Relaxed structures from a DFT study of C on Si's site at the 90° Shockley partial in Si (Fd-3m)

They can include metastable forms and reference structures, such as a clean host or a free molecule. Learned potentials proposed many of the starting structures, and made any amorphous part.

The defect in the dipole's cell (CSi575), relaxed in r2SCAN:
576
Lattice="18.8602 -18.9094 0.0129 21.0645 18.9094 -0.0214 0 0 15.3992" pbc="T T T"
Si 19.64 -16.142 0.02
Si 21.812 -15.304 0.04
Si 15.079 -12.991 0.017
Si 17.299 -12.194 0.023
Si 23.909 -12.151 0.02
Si 10.581 -9.861 0.029
Si 17.267 -9.828 0.014
Si 23.83 -9.815 0.045
Si 12.83 -9.052 0.019
Si 26.057 -9.038 0.008
Si 19.514 -6.699 0.013
Si 26.119 -6.7 0.004
Si 8.262 -5.881 0.011
Si 15.076 -5.9 0.007
Si 21.743 -5.91 0.015
Si 28.333 -5.934 0.024
Si 21.852 -3.551 0.011
Si 28.38 -3.589 0.033
Si 15.174 -3.538 0.008
Si 3.679 -2.753 0.019
Si 17.459 -2.802 0.028
Si 24.085 -2.757 0.002
Si 17.748 -0.44 0.027
Si 1.082 0.403 0.03
Si 19.98 0.384 -0.001
Si 20.261 2.737 0.009
Si 34.02 2.71 0.015
Si 7.335 2.796 0.002
Si 13.742 2.892 0.016
Si 29.338 3.433 0.048
Si 22.511 3.537 0.008
Si 15.954 3.598 0.007
Si 36.229 3.554 0.005
Si 29.371 5.831 0.024
Si 16.014 5.935 0.009
Si 22.619 5.898 0.005
Si 31.621 6.647 0.003
Si 18.225 6.707 0.003
Si 24.865 6.676 0.008
Si 24.897 9.044 0.004
Si 11.635 9.062 -0.01
Si 18.245 9.054 0.004
Si 13.843 9.822 0.024
Si 20.455 9.848 -0.002
Si 27.134 9.829 0.015
Si 20.421 12.204 -0.004
Si 27.105 12.206 0.002
Si 16.018 12.942 -0.011
Si 22.631 12.996 -0.005
Si 22.536 15.356 -0.008
Si 18.103 16.136 -0.01
Si 21.711 -12.929 0.051
Si 19.484 -9.049 0.103
Si 3.345 -0.393 0.081
Si 7.627 0.433 0.071
Si 13.825 12.156 0.057
Si 30.595 -2.855 0.159
Si 13.35 0.609 0.264
Si 31.136 -0.61 0.663
Si 11.134 0.617 1.254
Si 33.342 -0.598 1.665
Si 11.722 -3.424 1.806
Si 10.576 2.868 1.759
Si 16.33 -16.138 1.942
Si 18.529 -15.34 1.945
Si 18.429 -12.984 1.944
Si 25.017 -12.953 1.926
Si 13.915 -12.244 1.944
Si 27.176 -9.818 1.907
Si 29.397 -9.096 1.925
Si 9.443 -9.04 1.945
Si 29.399 -6.776 1.933
Si 16.176 -6.691 1.939
Si 22.833 -6.697 1.94
Si 9.44 -6.635 1.931
Si 25.046 -5.91 1.929
Si 11.693 -5.823 1.87
Si 25.136 -3.561 1.93
Si 4.833 -3.532 1.949
Si 33.747 -2.891 1.93
Si 20.769 -2.771 1.936
Si 14.061 -2.705 1.909
Si 21.048 -0.415 1.918
Si 27.611 -0.43 1.885
Si 23.318 0.381 1.866
Si 37.71 0.409 1.915
Si 16.968 2.746 1.937
Si 23.622 2.732 1.92
Si 4.07 2.771 1.935
Si 32.742 3.393 1.933
Si 19.194 3.541 1.934
Si 25.916 3.486 1.916
Si 6.223 3.614 1.906
Si 12.711 3.729 1.921
Si 32.735 5.809 1.925
Si 19.297 5.897 1.929
Si 25.992 5.865 1.922
Si 12.732 6.036 1.931
Si 14.949 6.735 1.935
Si 21.522 6.695 1.928
Si 8.336 6.769 1.863
Si 28.276 9.03 1.939
Si 14.95 9.063 1.945
Si 21.556 9.056 1.927
Si 17.15 9.846 1.929
Si 23.782 9.845 1.926
Si 17.116 12.19 1.927
Si 23.756 12.211 1.924
Si 19.308 12.988 1.923
Si 25.98 13.01 1.927
Si 19.21 15.34 1.915
Si 21.395 16.146 1.915
Si 21.081 18.506 1.925
Si 20.597 -12.11 1.994
Si 13.962 -9.857 1.962
Si 16.233 -9.057 1.987
Si 22.715 -9.037 1.99
Si 18.442 -6.001 1.985
Si 31.592 -6.011 2.021
Si 18.539 -3.61 1.973
Si 27.354 -2.787 1.96
Si 7.057 -2.702 1.956
Si 14.531 -0.377 2.01
Si 4.474 0.422 2
Si 16.751 0.389 1.963
Si 30.39 2.648 2.034
Si 28.255 6.629 1.961
Si 31.575 -3.686 2.091
Si 6.788 -0.334 2.106
Si 20.437 -9.724 2.21
Si 29.809 0.34 2.324
Si 11.233 -0.341 3.463
Si 34.262 0.354 3.679
Si 9.466 3.685 3.694
Si 26.084 -9.068 3.839
Si 12.798 -9.03 3.847
Si 12.801 -6.631 3.825
Si 24.047 -2.796 3.848
Si 10.66 -2.648 3.753
Si 24.282 -0.431 3.824
Si 36.568 -0.413 3.785
Si 1.102 0.406 3.846
Si 26.503 0.357 3.776
Si 34.01 2.729 3.828
Si 13.684 2.78 3.828
Si 22.525 3.536 3.845
Si 36.24 3.572 3.836
Si 22.63 5.901 3.848
Si 9.446 6.009 3.764
Si 24.878 6.682 3.844
Si 24.914 9.059 3.846
Si 20.413 12.194 3.848
Si 27.148 12.254 3.847
Si 22.62 12.987 3.846
Si 22.518 15.344 3.841
Si 18.107 16.148 3.838
Si 19.647 -16.145 3.869
Si 21.829 -15.335 3.871
Si 15.113 -12.954 3.858
Si 21.723 -12.985 3.862
Si 23.916 -12.186 3.857
Si 17.356 -12.134 3.861
Si 10.564 -9.869 3.864
Si 23.884 -9.843 3.855
Si 17.59 -9.736 3.859
C 19.489 -9.061 3.858
Si 19.511 -7.046 3.857
Si 26.093 -6.741 3.85
Si 21.685 -5.999 3.856
Si 28.308 -6.04 3.854
Si 15.065 -5.877 3.864
Si 8.325 -5.802 3.864
Si 28.33 -3.733 3.864
Si 21.813 -3.617 3.852
Si 34.816 -3.61 3.88
Si 15.132 -3.5 3.87
Si 8.31 -3.385 3.854
Si 3.654 -2.763 3.865
Si 17.428 -2.763 3.867
Si 3.334 -0.401 3.871
Si 17.728 -0.41 3.922
Si 13.431 0.423 3.901
Si 19.997 0.388 3.872
Si 20.273 2.742 3.855
Si 26.983 2.689 3.877
Si 7.292 2.897 3.857
Si 15.903 3.546 3.857
Si 29.361 5.82 3.916
Si 15.992 5.9 3.859
Si 31.614 6.636 3.855
Si 18.208 6.685 3.853
Si 11.639 6.773 3.852
Si 18.235 9.036 3.851
Si 11.63 9.092 3.859
Si 13.851 9.814 3.878
Si 20.445 9.837 3.852
Si 27.156 9.86 3.855
Si 13.839 12.138 3.91
Si 16.018 12.956 3.862
Si 30.463 -2.87 4.026
Si 29.324 3.419 3.98
Si 7.7 0.606 4.123
Si 29.907 -0.618 4.531
Si 9.905 0.609 5.123
Si 20.429 -9.732 5.509
Si 27.693 -0.618 5.522
Si 10.442 2.853 5.628
Si 20.588 -12.118 5.731
Si 13.984 -9.826 5.739
Si 22.706 -9.055 5.725
Si 16.249 -9.044 5.734
Si 18.453 -5.999 5.734
Si 18.553 -3.614 5.746
Si 11.712 -3.434 5.738
Si 33.417 -0.423 5.71
Si 37.697 0.402 5.704
Si 8.351 6.75 5.713
Si 21.101 18.514 5.743
Si 16.305 -16.146 5.786
Si 18.511 -15.352 5.791
Si 18.419 -12.994 5.784
Si 25.016 -12.939 5.793
Si 13.958 -12.197 5.779
Si 27.183 -9.827 5.76
Si 29.391 -9.065 5.796
Si 9.441 -9.046 5.788
Si 16.19 -6.686 5.781
Si 22.816 -6.719 5.775
Si 29.395 -6.743 5.803
Si 9.438 -6.644 5.785
Si 31.601 -6.002 5.844
Si 25.024 -5.945 5.773
Si 11.686 -5.832 5.762
Si 25.085 -3.613 5.777
Si 4.818 -3.549 5.781
Si 27.294 -2.9 5.767
Si 20.782 -2.771 5.773
Si 33.703 -2.789 5.782
Si 7.026 -2.705 5.771
Si 14.021 -2.7 5.817
Si 21.065 -0.417 5.786
Si 4.314 0.416 5.823
Si 16.593 0.394 5.844
Si 23.302 0.394 5.77
Si 16.956 2.74 5.785
Si 23.601 2.746 5.779
Si 4.074 2.783 5.782
Si 19.19 3.534 5.776
Si 25.875 3.524 5.78
Si 32.868 3.515 5.785
Si 6.232 3.636 5.8
Si 12.657 3.583 5.755
Si 12.7 5.928 5.763
Si 19.295 5.894 5.777
Si 25.976 5.891 5.779
Si 32.798 5.888 5.772
Si 14.914 6.691 5.785
Si 21.524 6.686 5.774
Si 28.233 6.664 5.81
Si 14.932 9.032 5.8
Si 21.556 9.047 5.774
Si 28.267 9.051 5.787
Si 17.141 9.814 5.777
Si 23.783 9.833 5.773
Si 17.119 12.157 5.773
Si 23.751 12.199 5.768
Si 19.304 12.987 5.772
Si 25.973 12.995 5.77
Si 19.214 15.346 5.766
Si 21.402 16.149 5.767
Si 31.579 -3.678 5.897
Si 6.523 -0.369 5.883
Si 14.267 -0.338 5.946
Si 30.643 2.682 5.886
Si 31.232 0.373 6.174
Si 9.812 -0.371 7.309
Si 26.777 0.33 7.537
Si 19.484 -9.049 7.618
Si 10.41 -2.68 7.596
Si 24.453 -0.414 7.639
Si 34.517 0.374 7.602
Si 9.461 3.678 7.588
Si 9.436 6 7.641
Si 19.64 -16.142 7.717
Si 21.812 -15.304 7.698
Si 15.079 -12.991 7.713
Si 21.71 -12.929 7.675
Si 17.299 -12.194 7.71
Si 23.909 -12.152 7.704
Si 10.581 -9.861 7.705
Si 17.267 -9.828 7.71
Si 23.831 -9.816 7.672
Si 12.83 -9.051 7.676
Si 26.057 -9.038 7.664
Si 12.823 -6.667 7.672
Si 19.513 -6.698 7.71
Si 26.119 -6.7 7.698
Si 8.262 -5.881 7.71
Si 15.076 -5.9 7.704
Si 21.743 -5.909 7.702
Si 28.333 -5.935 7.722
Si 21.852 -3.551 7.707
Si 28.38 -3.589 7.729
Si 34.806 -3.631 7.683
Si 8.185 -3.506 7.699
Si 15.175 -3.537 7.7
Si 3.679 -2.753 7.721
Si 17.459 -2.802 7.681
Si 24.085 -2.757 7.7
Si 17.748 -0.44 7.699
Si 36.726 -0.407 7.662
Si 1.081 0.404 7.729
Si 19.98 0.385 7.69
Si 20.261 2.738 7.703
Si 27.029 2.692 7.666
Si 34.02 2.71 7.714
Si 7.335 2.796 7.701
Si 13.742 2.893 7.717
Si 29.339 3.433 7.744
Si 22.511 3.538 7.704
Si 15.954 3.598 7.707
Si 36.229 3.554 7.704
Si 29.371 5.832 7.72
Si 16.014 5.935 7.71
Si 22.619 5.898 7.703
Si 31.621 6.647 7.696
Si 11.642 6.739 7.683
Si 18.225 6.707 7.704
Si 24.865 6.676 7.706
Si 24.897 9.044 7.703
Si 11.635 9.062 7.692
Si 18.245 9.054 7.707
Si 13.843 9.822 7.727
Si 20.455 9.848 7.7
Si 27.134 9.829 7.714
Si 20.421 12.204 7.697
Si 27.105 12.206 7.701
Si 16.018 12.942 7.689
Si 22.631 12.996 7.695
Si 22.536 15.356 7.693
Si 18.103 16.136 7.689
Si 3.345 -0.393 7.78
Si 7.628 0.433 7.771
Si 13.825 12.156 7.758
Si 30.594 -2.855 7.856
Si 13.349 0.61 7.963
Si 31.135 -0.611 8.359
Si 11.135 0.617 8.955
Si 33.339 -0.605 9.361
Si 11.724 -3.425 9.503
Si 10.574 2.869 9.461
Si 16.325 -16.143 9.641
Si 18.524 -15.338 9.643
Si 18.422 -12.982 9.635
Si 25.011 -12.951 9.617
Si 13.903 -12.253 9.636
Si 20.626 -12.186 9.629
Si 13.903 -9.861 9.628
Si 20.587 -9.835 9.588
Si 27.151 -9.816 9.592
Si 16.139 -9.06 9.639
Si 29.378 -9.097 9.619
Si 9.451 -9.04 9.635
Si 22.792 -9.042 9.627
Si 29.394 -6.777 9.632
Si 16.168 -6.686 9.642
Si 22.829 -6.692 9.629
Si 9.44 -6.635 9.629
Si 18.415 -5.914 9.638
Si 25.045 -5.91 9.624
Si 11.692 -5.825 9.566
Si 18.522 -3.554 9.639
Si 25.139 -3.559 9.627
Si 4.833 -3.53 9.65
Si 33.746 -2.896 9.628
Si 20.771 -2.758 9.629
Si 14.063 -2.705 9.605
Si 21.048 -0.406 9.612
Si 27.612 -0.429 9.583
Si 23.32 0.387 9.563
Si 37.708 0.405 9.614
Si 16.971 2.738 9.631
Si 23.624 2.737 9.618
Si 4.061 2.79 9.621
Si 32.736 3.388 9.63
Si 19.195 3.538 9.631
Si 25.918 3.489 9.614
Si 6.219 3.617 9.602
Si 12.71 3.728 9.623
Si 32.727 5.803 9.62
Si 19.298 5.895 9.628
Si 25.994 5.867 9.62
Si 12.73 6.036 9.632
Si 14.948 6.732 9.637
Si 21.523 6.694 9.628
Si 8.33 6.772 9.558
Si 28.282 9.03 9.633
Si 14.946 9.062 9.649
Si 21.558 9.055 9.627
Si 17.147 9.845 9.631
Si 23.785 9.845 9.627
Si 17.115 12.19 9.628
Si 23.757 12.212 9.624
Si 19.308 12.988 9.623
Si 25.981 13.011 9.627
Si 19.21 15.34 9.614
Si 21.395 16.146 9.616
Si 21.08 18.506 9.625
Si 31.588 -6.013 9.72
Si 27.355 -2.787 9.657
Si 7.056 -2.698 9.657
Si 14.532 -0.377 9.707
Si 4.469 0.435 9.695
Si 16.755 0.379 9.651
Si 30.387 2.646 9.73
Si 28.258 6.63 9.658
Si 31.571 -3.688 9.789
Si 6.784 -0.329 9.805
Si 29.809 0.339 10.022
Si 11.235 -0.342 11.163
Si 34.25 0.337 11.378
Si 9.46 3.688 11.394
Si 26.072 -9.069 11.539
Si 12.784 -9.03 11.546
Si 26.086 -6.742 11.55
Si 12.795 -6.631 11.524
Si 24.075 -2.761 11.548
Si 10.664 -2.65 11.453
Si 24.295 -0.407 11.524
Si 36.564 -0.416 11.484
Si 1.1 0.411 11.546
Si 26.513 0.369 11.475
Si 33.988 2.704 11.528
Si 13.685 2.778 11.528
Si 22.526 3.537 11.544
Si 36.211 3.534 11.536
Si 22.632 5.902 11.547
Si 9.437 6.014 11.464
Si 24.881 6.682 11.544
Si 24.921 9.059 11.545
Si 20.414 12.195 11.548
Si 27.151 12.254 11.547
Si 22.622 12.988 11.546
Si 22.52 15.347 11.541
Si 18.105 16.146 11.538
Si 19.644 -16.139 11.569
Si 21.826 -15.327 11.57
Si 15.067 -13.01 11.558
Si 21.727 -12.978 11.562
Si 17.29 -12.211 11.561
Si 23.92 -12.189 11.557
Si 10.556 -9.869 11.563
Si 17.265 -9.847 11.558
Si 23.873 -9.849 11.555
Si 19.488 -9.063 11.557
Si 19.522 -6.706 11.556
Si 28.302 -6.041 11.554
Si 15.056 -5.87 11.564
Si 21.744 -5.908 11.556
Si 8.326 -5.801 11.564
Si 28.328 -3.734 11.564
Si 21.849 -3.554 11.552
Si 34.814 -3.612 11.58
Si 15.13 -3.495 11.569
Si 8.312 -3.383 11.554
Si 3.655 -2.754 11.564
Si 17.424 -2.751 11.566
Si 3.334 -0.389 11.571
Si 17.727 -0.403 11.62
Si 13.434 0.421 11.601
Si 19.998 0.39 11.572
Si 20.275 2.742 11.554
Si 26.988 2.697 11.577
Si 7.284 2.901 11.557
Si 15.907 3.536 11.557
Si 29.361 5.822 11.615
Si 15.994 5.893 11.559
Si 31.614 6.636 11.554
Si 18.208 6.682 11.553
Si 11.632 6.773 11.552
Si 18.236 9.035 11.55
Si 11.611 9.093 11.559
Si 13.837 9.813 11.578
Si 20.446 9.837 11.552
Si 27.165 9.86 11.555
Si 13.836 12.136 11.61
Si 16.015 12.954 11.562
Si 30.462 -2.872 11.725
Si 29.326 3.422 11.679
Si 7.697 0.61 11.822
Si 29.907 -0.62 12.23
Si 9.903 0.61 12.82
Si 27.693 -0.617 13.222
Si 10.441 2.854 13.325
Si 11.714 -3.436 13.441
Si 33.413 -0.43 13.414
Si 37.695 0.397 13.404
Si 8.345 6.753 13.417
Si 21.101 18.514 13.443
Si 16.3 -16.152 13.486
Si 18.506 -15.351 13.493
Si 18.411 -12.992 13.493
Si 25.01 -12.935 13.501
Si 13.946 -12.205 13.484
Si 20.617 -12.196 13.495
Si 13.924 -9.829 13.471
Si 20.577 -9.846 13.53
Si 27.159 -9.824 13.474
Si 22.781 -9.06 13.486
Si 29.373 -9.066 13.501
Si 9.45 -9.046 13.498
Si 16.156 -9.046 13.481
Si 16.182 -6.681 13.476
Si 22.811 -6.715 13.485
Si 29.39 -6.744 13.503
Si 9.439 -6.644 13.487
Si 31.596 -6.004 13.544
Si 18.426 -5.913 13.479
Si 25.022 -5.945 13.477
Si 11.686 -5.833 13.466
Si 18.536 -3.557 13.48
Si 25.087 -3.61 13.478
Si 4.818 -3.547 13.479
Si 27.296 -2.899 13.469
Si 20.784 -2.758 13.48
Si 33.701 -2.794 13.484
Si 7.026 -2.701 13.47
Si 14.024 -2.7 13.521
Si 21.066 -0.408 13.491
Si 4.311 0.43 13.527
Si 23.304 0.4 13.472
Si 16.959 2.732 13.489
Si 4.064 2.802 13.495
Si 23.603 2.75 13.481
Si 19.192 3.531 13.478
Si 25.878 3.526 13.481
Si 32.861 3.509 13.487
Si 6.228 3.64 13.504
Si 12.656 3.582 13.453
Si 12.698 5.928 13.461
Si 19.296 5.892 13.477
Si 25.978 5.893 13.48
Si 32.79 5.883 13.476
Si 14.913 6.689 13.482
Si 21.525 6.685 13.474
Si 28.236 6.665 13.511
Si 14.929 9.03 13.495
Si 21.558 9.047 13.473
Si 28.273 9.051 13.492
Si 17.139 9.814 13.475
Si 23.785 9.833 13.471
Si 17.118 12.157 13.472
Si 23.752 12.199 13.468
Si 19.304 12.987 13.471
Si 25.974 12.996 13.469
Si 19.214 15.346 13.466
Si 21.402 16.15 13.466
Si 31.575 -3.68 13.598
Si 6.52 -0.364 13.583
Si 14.27 -0.339 13.648
Si 16.598 0.385 13.554
Si 30.638 2.679 13.588
Si 31.229 0.37 13.875
Si 9.812 -0.371 15.007
Si 26.777 0.329 15.238
Si 10.409 -2.679 15.295
Si 24.453 -0.414 15.34
Si 34.517 0.374 15.301
Si 9.461 3.678 15.286
Si 9.436 6.001 15.341
Si 12.823 -6.668 15.378
Si 34.806 -3.631 15.385
Si 8.185 -3.506 15.397
Si 36.726 -0.408 15.364
Si 27.028 2.691 15.367
Si 11.642 6.74 15.382
